Relaxed crystal structures

BiTe (P-3m1), relaxed in r2SCAN:
{"group": "P-3m1", "cell": {"a": 4.443, "c": 25.425}, "sites": [["Te", "2d", "2/3", "1/3", 0.0635], ["Bi", "2c", 0, 0, 0.1299], ["Te", "2d", "1/3", "2/3", 0.2104], ["Bi", "2d", "2/3", "1/3", 0.29], ["Te", "2c", 0, 0, 0.3572], ["Bi", "2d", "1/3", "2/3", 0.4675]]}

BiTe (P-3m1), relaxed in PBEsol:
{"group": "P-3m1", "cell": {"a": 4.414, "c": 23.927}, "sites": [["Te", "2d", "2/3", "1/3", 0.0538], ["Bi", "2c", 0, 0, 0.125], ["Te", "2d", "1/3", "2/3", 0.2088], ["Bi", "2d", "2/3", "1/3", 0.2916], ["Te", "2c", 0, 0, 0.3636], ["Bi", "2d", "1/3", "2/3", 0.465]]}

BiPo (P-3m1), relaxed in r2SCAN:
{"group": "P-3m1", "cell": {"a": 4.534, "c": 25.352}, "sites": [["Po", "2d", "2/3", "1/3", 0.0575], ["Bi", "2c", 0, 0, 0.1275], ["Po", "2d", "1/3", "2/3", 0.2098], ["Bi", "2d", "2/3", "1/3", 0.2916], ["Po", "2c", 0, 0, 0.3619], ["Bi", "2d", "1/3", "2/3", 0.468]]}

MgBi (P4/nmm), relaxed in r2SCAN:
{"group": "P4/nmm", "origin": 1, "cell": {"a": 4.892, "c": 4.518}, "sites": [["Mg", "2a", 0, 0, 0], ["Bi", "2c", 0, 0.5, 0.4295]]}

MgBi (P-3m1), relaxed in r2SCAN:
{"group": "P-3m1", "cell": {"a": 4.628, "c": 20.297}, "sites": [["Mg", "2d", "1/3", "2/3", 0.047], ["Bi", "2d", "2/3", "1/3", 0.1014], ["Mg", "2c", 0, 0, 0.1846], ["Bi", "2d", "1/3", "2/3", 0.2677], ["Mg", "2d", "2/3", "1/3", 0.3123], ["Bi", "2d", "2/3", "1/3", 0.463]]}

BiTe (P-3m1), relaxed in r2SCAN:
{"group": "P-3m1", "cell": {"a": 4.401, "c": 26.846}, "sites": [["Te", "2d", "2/3", "1/3", 0.0649], ["Bi", "2d", "1/3", "2/3", 0.1287], ["Te", "2c", 0, 0, 0.2054], ["Bi", "2d", "2/3", "1/3", 0.2819], ["Te", "2d", "1/3", "2/3", 0.3461], ["Bi", "2d", "2/3", "1/3", 0.4687]]}

BiSb (R-3m), relaxed in r2SCAN:
{"group": "R-3m", "cell": {"a": 4.434, "c": 24.201}, "sites": [["Bi", "6c", 0, 0, 0.3674], ["Sb", "6c", 0, 0, 0.1365]]}
